Relaxed structures from a DFT study of a Si dangling bond (backed by three N) near the interface of SiO2 on Si3N4 (model 2)

They can include metastable forms and reference structures, such as a clean host or a free molecule. Learned potentials proposed many of the starting structures, and made any amorphous part.

A periodic cell (H16N81O72Si94, charge +1), relaxed in HSE06:
263
Lattice="11.3 0 0 0 11.3 0 -0.2279 0.9257 25.4412" pbc="T T T"
Si 1.521 0.661 0.139
O 9.862 2.136 0.101
O 3.11 3.391 0.127
O 10.488 9.268 0.115
H 6.31 5.017 0.369
H 2.437 9.17 0.674
N 7.234 5.167 0.757
O 10.677 6.545 0.83
Si 8.714 1.285 0.894
N 2.091 5.815 0.864
H 7.614 8.986 0.912
O 2.918 0.929 0.965
N 0.338 0.156 1.243
H 2.625 6.626 1.152
N 6.981 8.274 1.233
Si 0.239 9.706 1.282
N 7.346 2.34 1.353
Si 3.101 2.467 1.462
N 1.841 9.098 1.49
N 9.585 4.223 1.556
Si 7.315 6.612 1.66
Si 7.885 3.945 1.788
H 5.665 0.428 1.902
N 1.582 2.99 2.215
Si 1.728 4.802 2.201
Si 10.19 5.732 2.168
Si 6.015 1.775 2.389
N 9.218 0.831 2.502
N 4.496 2.723 2.477
N 5.872 6.65 2.542
Si 5.88 8.335 2.547
Si 10.806 0.184 2.761
N 8.735 6.498 2.753
N 10.811 9.763 2.823
N 4.324 8.904 2.928
N 0.367 5.532 3.039
Si 2.683 9.306 2.996
H 5.336 5.999 3.077
H 10.114 9.132 3.183
H 2.739 0.363 3.254
N 7.491 4.249 3.487
N 2.76 4.872 3.574
N 2.82 10.842 3.826
Si 1.114 2.437 3.877
Si 3.796 3.509 3.92
Si 8.46 1.224 3.995
N 6.794 1.728 3.966
N 0.273 0.937 4.106
N 6.469 8.908 4.119
Si 8.168 5.661 4.165
N 1.96 8.276 4.174
H 0.994 8.568 4.3
Si 1.22 5.063 4.479
N 2.672 2.39 4.586
Si 4.806 8.792 4.603
Si 6.711 3.322 4.708
N 0.357 3.619 4.904
N 9.185 2.434 5.053
N 5.053 3.747 5.059
N 9.573 5.449 5.2
N 4.249 7.206 5.189
N 8.844 11.26 5.188
N 7.032 6.397 5.26
Si 7.313 8.112 5.35
Si 2.588 7.411 5.485
N 8.996 8.231 5.534
Si 3.341 11.129 5.455
Si 10.084 3.826 5.599
Si 0.42 0.267 5.76
N 1.751 5.911 5.8
N 4.25 9.774 5.866
Si 9.458 9.839 5.946
N 11.2 9.899 5.915
N 4.275 1.095 6.214
Si 2.844 2.022 6.232
Si 5.524 6.699 6.151
N 1.97 0.499 6.341
Si 9.21 1.258 6.29
N 7.352 3.785 6.26
Si 9.575 6.776 6.37
N 6.246 8.213 6.726
Si 4.867 3.849 6.81
N 10.769 1.145 6.922
N 2.071 8.025 7.052
Si 0.532 8.808 7.117
N 3.192 3.466 7.153
N 11.016 7.218 7.166
Si 5.324 9.57 7.226
Si 7.211 5.182 7.311
N 5.459 5.448 7.299
Si 1.269 6.461 7.317
N 10.173 3.795 7.414
N 8.809 10.034 7.526
N 6.141 11.049 7.512
N 8.592 6.169 7.648
Si 5.038 1.058 7.719
N 8.208 1.437 7.652
Si 7.296 2.847 7.727
N 5.628 2.641 7.827
Si 10.841 2.36 8.124
Si 7.705 11.159 8.131
H 9.093 9.341 8.203
Si 9.261 4.813 8.536
H 11.14 10.509 8.518
N 1.128 2.656 8.637
Si 2.374 3.797 8.599
N 0.173 9.558 8.588
N 7.699 4.144 8.736
N 1.835 5.486 8.667
N 4.625 9.35 8.74
H 4.158 8.461 8.941
N 4.293 0.791 9.301
H 7.726 10.981 9.558
N 10.377 1.898 9.832
N 10.067 5.217 10.011
Si 4.508 10.51 9.956
N 3.223 3.424 10.133
Si 2.241 6.405 10.053
N 3.733 7.264 10.098
Si 0.123 8.884 10.125
Si 0.738 2.163 10.236
H 4.606 6.815 10.332
N 1.404 7.846 10.398
Si 3.59 1.766 10.517
N 9.877 8.143 10.624
N 1.967 1.157 10.803
N 3.097 10.075 10.949
Si 9.753 6.525 10.994
Si 2.919 8.404 11.125
N 7.868 1.468 11.248
N 0.257 10.199 11.168
N 5.766 10.637 11.174
H 7.214 2.241 11.271
N 0.714 3.504 11.277
Si 9.501 1.957 11.36
Si 2.301 3.974 11.51
Si 10.691 4.471 11.507
O 8.06 6.781 11.54
N 8.592 10.194 11.46
N 2.232 5.623 11.586
Si 1.745 10.979 11.57
Si 8.544 8.519 11.653
Si 7.291 11.255 11.761
Si 10.159 10.607 12.027
N 4.449 1.582 12.099
N 9.497 3.48 12.168
N 10.702 6.019 12.33
N 10.405 0.953 12.428
O 4.63 5.431 12.409
Si 5.113 11.33 12.606
N 3.2 7.881 12.722
O 7.046 4.079 12.821
Si 3.227 6.201 12.847
O 2.73 3.39 12.942
N 8.181 8.303 13.308
N 1.572 11.248 13.308
Si 5.719 4.802 13.398
Si 7.785 6.645 13.376
H 3.529 8.52 13.427
N 6.652 11.324 13.403
Si 3.967 2.533 13.478
Si 8.54 3.912 13.494
O 4.066 10.507 13.496
N 10.335 10.13 13.674
Si -0.041 11.587 13.821
O 6.342 6.23 13.966
N 8.869 5.524 14.063
Si 10.428 6.288 14.06
O 5.006 3.581 14.191
Si 2.916 11.302 14.332
O 2.879 5.751 14.361
Si 9.249 9.097 14.427
O 3.499 1.497 14.612
O 8.662 2.848 14.7
O 10.148 7.75 14.765
O 0.321 5.655 14.919
Si 6.936 11.006 15.082
O 0.042 0.917 15.27
O 8.24 9.999 15.355
Si 1.815 5.547 15.563
O 5.63 10.294 15.736
O 2.897 10.568 15.756
O 7.106 1.126 15.875
Si 8.233 2.253 16.165
O 1.874 4.058 16.178
Si 4.258 10.147 16.575
O 2.158 6.668 16.67
Si 10.935 0.895 16.847
O 9.398 1.389 16.896
O 4.022 8.599 16.926
O 7.79 3.551 17.044
O 3.013 2.02 17.353
Si 1.772 3.036 17.43
O 8.981 5.987 17.413
O 0.451 2.114 17.484
O 10.633 8.1 17.539
O -0.001 10.722 17.462
Si 2.93 7.677 17.684
O 4.341 11.08 17.88
Si 7.867 4.906 17.96
O 6.379 5.577 18.071
Si 0.211 9.285 18.245
Si 10.078 6.782 18.328
O 1.762 8.694 18.296
Si 3.754 1.146 18.484
O 3.912 6.779 18.654
O 1.766 3.881 18.792
O 0.065 5.883 18.758
O 4.947 2.074 19.044
Si 5.228 5.954 19.186
O 8.463 4.563 19.414
O 2.718 0.807 19.694
Si 0.81 4.792 19.717
O 9.379 7.317 19.69
O 10.834 9.488 19.722
O 4.668 4.571 19.815
O 8.749 2.123 20.108
Si 4.934 3.073 20.319
O 10.9 3.875 20.324
Si 9.298 3.646 20.442
O 5.985 6.743 20.388
Si 9.857 8.536 20.641
O 1.858 5.449 20.762
O 6.412 11.774 20.795
Si 7.458 1.699 21.001
O 6.408 2.963 20.994
Si 2.932 1.149 21.269
O 3.722 2.591 21.31
O 8.517 9.198 21.266
O 10.776 7.976 21.847
O 8.873 4.02 21.944
O 3.965 11.356 21.889
Si 5.893 6.513 22.002
O 1.512 1.111 22.051
Si 2.645 6.043 22.074
Si 5.554 11.336 22.139
O 4.269 6.256 22.209
O 2.094 7.556 22.171
O 8.149 1.332 22.427
O 6.095 9.871 22.413
O 6.619 5.213 22.599
Si 7.51 9.117 22.554
O 1.107 9.93 22.568
O 6.86 7.633 22.717
Si 0.808 8.36 22.677
Si 0.782 11.404 23.116
Si 7.904 4.44 23.172
O 2.13 5.057 23.246
O 10.473 11.545 23.371
O 5.867 0.954 23.46
Si 7.33 1.584 23.804
O 8.377 9.821 23.76
O 7.238 3.179 23.952
O 8.887 5.187 24.214
O 0.575 7.982 24.214
Si 9.349 10.962 24.441
O 1.043 2.839 24.563
Si 1.561 4.385 24.59
O 1.498 11.62 24.566
N 0.15 5.263 25.084
N 8.244 12.206 25.117
Si 9.861 4.665 25.424
Si 0.425 6.945 25.411

A periodic cell (H16N81O72Si94, net moment 1 μB), relaxed in HSE06:
263
Lattice="11.3 0 0 0 11.3 0 -0.2279 0.9257 25.4412" pbc="T T T"
Si 1.515 0.661 0.145
O 9.856 2.136 0.1
O 3.106 3.388 0.134
O 10.489 9.266 0.115
H 6.303 5.016 0.377
H 2.43 9.174 0.684
N 7.229 5.167 0.756
O 10.672 6.542 0.828
Si 8.709 1.287 0.9
N 2.086 5.812 0.867
H 7.61 8.985 0.923
O 2.911 0.93 0.971
N 0.328 0.157 1.245
H 2.617 6.623 1.159
N 6.967 8.275 1.226
Si 0.231 9.707 1.291
N 7.339 2.341 1.353
Si 3.093 2.468 1.474
N 1.833 9.1 1.498
N 9.58 4.223 1.557
Si 7.305 6.613 1.661
Si 7.879 3.947 1.793
H 5.66 0.433 1.906
N 1.572 2.99 2.219
Si 1.721 4.802 2.209
Si 10.182 5.734 2.171
Si 6.008 1.778 2.397
N 9.212 0.836 2.505
N 4.488 2.724 2.484
N 5.851 6.651 2.527
Si 5.866 8.338 2.546
N 8.726 6.499 2.748
Si 10.8 0.189 2.77
N 10.801 9.768 2.826
N 4.311 8.903 2.93
N 0.36 5.536 3.04
Si 2.674 9.309 3.008
H 5.349 6.009 3.104
H 10.13 9.13 3.218
H 2.704 0.37 3.268
N 7.484 4.252 3.488
N 2.752 4.873 3.577
N 2.812 10.847 3.831
Si 1.103 2.442 3.889
Si 3.789 3.512 3.931
Si 8.455 1.228 4.003
N 6.789 1.734 3.97
N 0.268 0.939 4.112
N 6.46 8.92 4.108
Si 8.161 5.665 4.168
N 1.951 8.282 4.185
H 0.995 8.596 4.338
Si 1.211 5.068 4.487
N 2.661 2.397 4.593
Si 4.8 8.794 4.609
Si 6.708 3.328 4.72
N 0.344 3.626 4.906
N 9.176 2.44 5.054
N 5.049 3.753 5.062
N 9.564 5.453 5.197
N 7.018 6.414 5.231
N 4.243 7.208 5.191
N 8.84 11.263 5.187
Si 7.307 8.121 5.339
Si 2.582 7.417 5.499
N 8.99 8.237 5.529
Si 3.333 11.134 5.463
Si 10.07 3.832 5.615
Si 0.41 0.268 5.776
N 1.751 5.912 5.803
N 4.242 9.777 5.867
N 11.191 9.901 5.925
Si 9.448 9.843 5.958
Si 5.527 6.702 6.147
N 4.266 1.102 6.214
Si 2.835 2.026 6.244
N 1.962 0.502 6.345
Si 9.202 1.262 6.295
N 7.348 3.795 6.267
Si 9.559 6.777 6.375
N 6.239 8.222 6.71
Si 4.861 3.853 6.817
N 10.76 1.156 6.922
N 2.054 8.026 7.058
Si 0.509 8.8 7.136
N 3.186 3.472 7.156
N 11.007 7.207 7.152
Si 5.32 9.576 7.23
Si 7.205 5.176 7.348
N 5.458 5.454 7.298
Si 1.258 6.455 7.322
N 10.161 3.803 7.421
N 8.788 10.037 7.528
N 6.132 11.058 7.501
N 8.198 1.441 7.647
N 8.578 6.171 7.647
Si 5.027 1.063 7.725
Si 7.294 2.851 7.737
N 5.625 2.646 7.826
Si 10.83 2.368 8.135
Si 7.69 11.166 8.135
H 9.1 9.367 8.217
N 1.126 2.645 8.627
Si 2.362 3.795 8.607
Si 9.266 4.834 8.57
N 0.108 9.514 8.605
H 11.159 10.492 8.568
N 7.699 4.146 8.746
N 1.818 5.478 8.664
N 4.623 9.357 8.739
H 4.153 8.468 8.946
N 4.269 0.795 9.291
H 7.707 11.011 9.561
N 10.368 1.907 9.828
N 10.079 5.247 10.018
Si 4.505 10.518 9.959
N 3.216 3.42 10.131
Si 2.209 6.403 10.056
N 3.697 7.27 10.057
Si 0.727 2.165 10.238
Si 0.026 8.825 10.154
H 4.576 6.833 10.296
N 1.363 7.834 10.409
Si 3.57 1.765 10.519
N 9.76 8.122 10.602
N 1.949 1.148 10.798
N 3.086 10.07 10.934
Si 9.63 6.516 11.061
Si 2.894 8.399 11.106
N 7.856 1.569 11.244
N 0.715 3.526 11.247
N 0.234 10.175 11.152
N 5.766 10.7 11.156
Si 9.513 1.985 11.376
H 7.251 2.368 11.389
Si 8.258 8.662 11.389
N 8.609 10.338 11.441
Si 2.297 3.976 11.511
Si 10.703 4.511 11.505
Si 1.719 10.959 11.55
N 2.254 5.623 11.585
O 8.044 6.343 11.602
Si 7.292 11.35 11.742
Si 10.153 10.63 12.017
N 4.419 1.601 12.101
N 9.53 3.501 12.188
N 10.716 6.042 12.337
N 10.456 0.981 12.414
O 4.647 5.376 12.412
Si 5.107 11.36 12.592
N 3.241 7.872 12.692
Si 3.267 6.191 12.834
O 7.052 3.95 12.932
O 2.691 3.387 12.952
N 8.184 8.255 13.12
Si 7.81 6.588 13.263
N 1.566 11.215 13.293
Si 5.742 4.764 13.423
H 3.598 8.518 13.376
N 6.637 11.394 13.386
Si 3.935 2.539 13.489
Si 8.582 3.905 13.535
O 4.074 10.51 13.478
N 10.312 10.148 13.658
Si -0.043 11.577 13.812
O 6.377 6.189 13.943
N 8.878 5.506 14.112
Si 10.413 6.289 14.053
O 4.96 3.579 14.224
Si 9.193 9.057 14.279
Si 2.908 11.282 14.309
O 2.894 5.766 14.354
O 3.466 1.484 14.609
O 8.762 2.819 14.731
O 10.105 7.759 14.728
O 0.327 5.699 14.935
Si 6.936 11.006 15.039
O 8.184 9.94 15.246
O 0.07 0.896 15.271
Si 1.821 5.567 15.544
O 5.621 10.323 15.715
O 2.894 10.547 15.739
O 7.155 1.1 15.875
Si 8.282 2.223 16.168
O 1.88 4.076 16.172
Si 4.26 10.152 16.554
O 2.183 6.67 16.671
Si 10.97 0.879 16.843
O 9.432 1.358 16.93
O 4.048 8.606 16.935
O 7.821 3.518 17.057
O 3.044 2.049 17.349
Si 1.788 3.048 17.413
O 9.003 5.971 17.42
O 0.484 2.105 17.477
O 10.66 8.091 17.543
O 0.046 10.716 17.478
Si 2.956 7.675 17.678
O 4.333 11.083 17.868
Si 7.892 4.883 17.951
O 6.402 5.554 18.071
Si 0.239 9.275 18.244
Si 10.094 6.777 18.322
O 1.79 8.682 18.31
Si 3.764 1.151 18.472
O 3.938 6.771 18.649
O 1.778 3.881 18.788
O 0.077 5.881 18.773
O 4.964 2.06 19.053
Si 5.25 5.942 19.176
O 8.477 4.552 19.418
O 2.724 0.818 19.686
Si 0.825 4.786 19.716
O 9.389 7.314 19.686
O 10.856 9.478 19.725
O 4.687 4.564 19.82
O 8.769 2.114 20.117
Si 4.95 3.065 20.32
O 10.917 3.868 20.333
Si 9.314 3.64 20.443
O 6 6.735 20.384
Si 9.872 8.531 20.633
O 1.872 5.438 20.768
O 6.434 11.763 20.793
Si 7.475 1.692 21.002
O 6.422 2.951 21
Si 2.943 1.147 21.26
O 3.736 2.587 21.314
O 8.531 9.195 21.263
O 10.782 7.972 21.849
O 8.886 4.013 21.947
O 3.978 11.349 21.874
Si 5.904 6.508 21.995
O 1.527 1.102 22.051
Si 2.655 6.038 22.077
Si 5.566 11.329 22.13
O 4.279 6.256 22.21
O 2.1 7.55 22.176
O 8.159 1.325 22.432
O 6.104 9.864 22.409
Si 7.522 9.113 22.548
O 6.626 5.207 22.595
O 1.115 9.925 22.576
O 6.873 7.627 22.711
Si 0.812 8.355 22.679
Si 0.791 11.401 23.12
Si 7.91 4.434 23.169
O 2.139 5.056 23.254
O 10.481 11.543 23.373
O 5.873 0.947 23.454
Si 7.334 1.579 23.804
O 8.385 9.82 23.755
O 7.239 3.174 23.947
O 8.886 5.186 24.214
O 0.577 7.977 24.216
Si 9.353 10.962 24.442
O 1.041 2.838 24.565
Si 1.561 4.384 24.595
O 1.502 11.622 24.57
N 0.146 5.261 25.082
N 8.245 12.205 25.119
Si 9.857 4.665 25.427
Si 0.421 6.942 25.414

A periodic cell (H16N81O72Si94, charge -1), relaxed in HSE06:
263
Lattice="11.3 0 0 0 11.3 0 -0.2279 0.9257 25.4412" pbc="T T T"
Si 1.512 0.663 0.148
O 9.851 2.139 0.098
O 3.104 3.386 0.135
O 10.494 9.266 0.114
H 6.296 5.016 0.391
H 2.429 9.182 0.686
N 7.228 5.168 0.756
O 10.67 6.541 0.826
Si 8.707 1.291 0.907
N 2.086 5.809 0.868
H 7.616 8.985 0.93
O 2.907 0.933 0.97
N 0.322 0.159 1.243
H 2.611 6.623 1.165
N 6.965 8.277 1.22
Si 0.231 9.709 1.296
N 7.337 2.345 1.353
Si 3.09 2.469 1.481
N 1.832 9.106 1.5
N 9.578 4.225 1.556
Si 7.302 6.615 1.663
Si 7.877 3.95 1.799
H 5.66 0.438 1.91
N 1.567 2.992 2.22
Si 1.718 4.803 2.215
Si 10.18 5.736 2.174
Si 6.006 1.783 2.405
N 9.211 0.843 2.508
N 4.485 2.727 2.487
N 5.839 6.655 2.513
Si 5.865 8.343 2.545
N 8.724 6.502 2.746
Si 10.798 0.195 2.776
N 10.796 9.775 2.824
N 4.311 8.909 2.93
N 0.359 5.541 3.039
Si 2.675 9.315 3.013
H 5.354 6.022 3.115
H 2.632 0.378 3.292
H 10.155 9.129 3.251
N 7.483 4.257 3.489
N 2.75 4.876 3.577
N 2.813 10.854 3.832
Si 1.098 2.45 3.899
Si 3.787 3.516 3.938
Si 8.455 1.232 4.012
N 6.789 1.74 3.972
N 0.269 0.943 4.112
N 6.464 8.929 4.098
Si 8.162 5.67 4.175
N 1.951 8.281 4.182
H 1.004 8.612 4.358
Si 1.208 5.073 4.493
N 2.657 2.405 4.599
Si 4.806 8.799 4.612
Si 6.711 3.336 4.729
N 0.336 3.634 4.907
N 9.173 2.445 5.055
N 5.05 3.76 5.062
N 9.565 5.46 5.195
N 7.013 6.43 5.212
N 4.247 7.211 5.185
N 8.844 11.267 5.186
Si 7.31 8.132 5.335
Si 2.586 7.42 5.5
N 8.992 8.243 5.528
Si 3.335 11.143 5.466
Si 10.062 3.839 5.63
Si 0.406 0.271 5.786
N 1.759 5.912 5.803
N 4.245 9.787 5.86
N 11.192 9.905 5.922
Si 9.449 9.848 5.971
Si 5.533 6.709 6.146
N 4.264 1.111 6.216
N 1.961 0.507 6.342
Si 9.201 1.267 6.3
Si 2.832 2.033 6.255
N 7.353 3.806 6.27
Si 9.558 6.782 6.382
N 6.234 8.235 6.697
Si 4.859 3.861 6.822
N 10.76 1.168 6.92
N 2.058 8.03 7.05
N 11.014 7.206 7.139
Si 0.51 8.803 7.142
N 3.186 3.48 7.159
Si 5.319 9.589 7.235
N 5.461 5.462 7.294
Si 1.264 6.459 7.327
N 10.155 3.811 7.427
Si 7.205 5.179 7.372
N 8.785 10.045 7.533
N 6.132 11.071 7.494
N 8.195 1.446 7.643
N 8.575 6.175 7.645
Si 5.023 1.071 7.733
Si 7.298 2.857 7.742
N 5.628 2.654 7.82
Si 10.826 2.376 8.146
Si 7.686 11.171 8.147
H 9.094 9.379 8.232
N 1.127 2.647 8.622
Si 2.358 3.8 8.616
Si 9.268 4.851 8.596
N 0.108 9.501 8.605
H 11.202 10.488 8.597
N 1.828 5.486 8.662
N 4.598 9.387 8.727
N 7.698 4.151 8.751
H 4.149 8.487 8.947
N 4.256 0.814 9.287
H 7.706 11.042 9.57
N 10.365 1.916 9.825
N 10.075 5.262 10.031
N 3.72 7.28 10.041
Si 4.502 10.536 9.965
N 3.211 3.429 10.134
Si 2.231 6.415 10.055
Si 0.722 2.174 10.243
Si 0.006 8.792 10.163
H 4.613 6.871 10.277
N 1.388 7.842 10.4
Si 3.559 1.775 10.527
N 9.768 8.119 10.587
N 1.941 1.154 10.801
N 3.085 10.081 10.93
Si 9.604 6.545 11.096
Si 2.912 8.408 11.096
N 0.228 10.172 11.125
N 5.751 10.76 11.15
N 7.849 1.59 11.237
N 0.71 3.547 11.231
Si 8.005 8.664 11.159
Si 9.511 1.974 11.387
H 7.26 2.392 11.427
N 8.579 10.336 11.42
Si 2.288 3.991 11.515
Si 10.688 4.525 11.511
Si 1.7 10.952 11.535
N 2.28 5.635 11.582
O 8.07 6.163 11.649
Si 7.299 11.362 11.736
Si 10.118 10.578 11.982
N 4.397 1.631 12.112
N 9.545 3.485 12.206
N 10.445 0.945 12.398
O 4.663 5.342 12.42
N 10.726 6.042 12.354
Si 5.107 11.398 12.591
N 3.288 7.875 12.676
Si 3.303 6.195 12.825
O 2.66 3.405 12.964
O 7.05 3.876 12.999
N 8.168 8.216 13.068
Si 7.815 6.573 13.252
H 3.665 8.523 13.347
N 1.553 11.189 13.283
Si 5.754 4.734 13.446
N 6.633 11.429 13.383
Si 3.901 2.554 13.502
O 4.079 10.535 13.475
Si 8.599 3.895 13.555
N 10.303 10.101 13.623
Si -0.07 11.526 13.783
O 6.388 6.148 13.964
N 8.883 5.484 14.148
Si 10.403 6.283 14.06
Si 9.159 9.008 14.208
O 4.928 3.576 14.254
O 2.906 5.791 14.349
Si 2.892 11.28 14.294
O 3.414 1.492 14.612
O 10.099 7.75 14.738
O 8.806 2.8 14.752
O 0.33 5.701 14.951
Si 6.948 10.999 15.017
O 8.182 9.928 15.204
O 0.04 0.843 15.252
Si 1.829 5.577 15.528
O 5.627 10.326 15.709
O 2.895 10.542 15.73
O 7.174 1.081 15.885
Si 8.301 2.203 16.17
O 1.91 4.086 16.166
Si 4.265 10.154 16.535
O 2.191 6.67 16.674
Si 10.977 0.862 16.823
O 4.056 8.61 16.939
O 9.446 1.351 16.962
O 7.828 3.499 17.069
O 0.513 2.09 17.432
O 3.073 2.065 17.353
Si 1.803 3.048 17.389
O 9.008 5.961 17.427
O 0.063 10.713 17.492
O 10.668 8.086 17.552
Si 2.965 7.674 17.671
Si 7.898 4.868 17.943
O 4.334 11.079 17.86
O 6.408 5.543 18.071
Si 0.25 9.271 18.245
Si 10.097 6.773 18.321
O 1.799 8.676 18.32
Si 3.776 1.147 18.464
O 3.947 6.768 18.649
O 1.769 3.866 18.779
O 0.079 5.878 18.782
O 4.978 2.045 19.064
Si 5.255 5.936 19.168
O 8.474 4.546 19.422
O 2.733 0.815 19.682
Si 0.827 4.775 19.708
O 9.391 7.309 19.689
O 10.866 9.472 19.732
O 4.694 4.558 19.821
O 8.774 2.108 20.124
Si 4.955 3.06 20.32
O 10.919 3.861 20.336
Si 9.316 3.638 20.442
O 6.003 6.729 20.382
Si 9.875 8.527 20.631
O 1.878 5.422 20.766
O 6.443 11.755 20.798
Si 7.48 1.687 21.005
O 6.425 2.944 21.009
Si 2.948 1.143 21.254
O 3.739 2.584 21.316
O 8.533 9.193 21.262
O 8.888 4.01 21.948
O 10.776 7.972 21.858
O 3.983 11.347 21.874
O 1.532 1.095 22.047
Si 5.905 6.505 21.99
Si 2.654 6.03 22.072
Si 5.57 11.326 22.133
O 4.279 6.255 22.209
O 2.095 7.542 22.169
O 8.163 1.321 22.436
O 6.106 9.86 22.415
Si 7.525 9.11 22.547
O 6.626 5.205 22.595
O 1.121 9.92 22.58
O 6.875 7.624 22.707
Si 0.812 8.35 22.68
Si 0.795 11.399 23.12
Si 7.911 4.433 23.168
O 2.14 5.055 23.255
O 10.485 11.54 23.371
O 5.876 0.944 23.456
Si 7.337 1.577 23.808
O 8.388 9.82 23.754
O 7.239 3.173 23.946
O 8.885 5.187 24.212
O 0.583 7.974 24.217
Si 9.356 10.962 24.443
O 1.038 2.838 24.564
Si 1.56 4.383 24.597
O 1.504 11.626 24.569
N 0.144 5.261 25.078
N 8.248 12.205 25.121
Si 9.854 4.667 25.429
Si 0.421 6.94 25.417
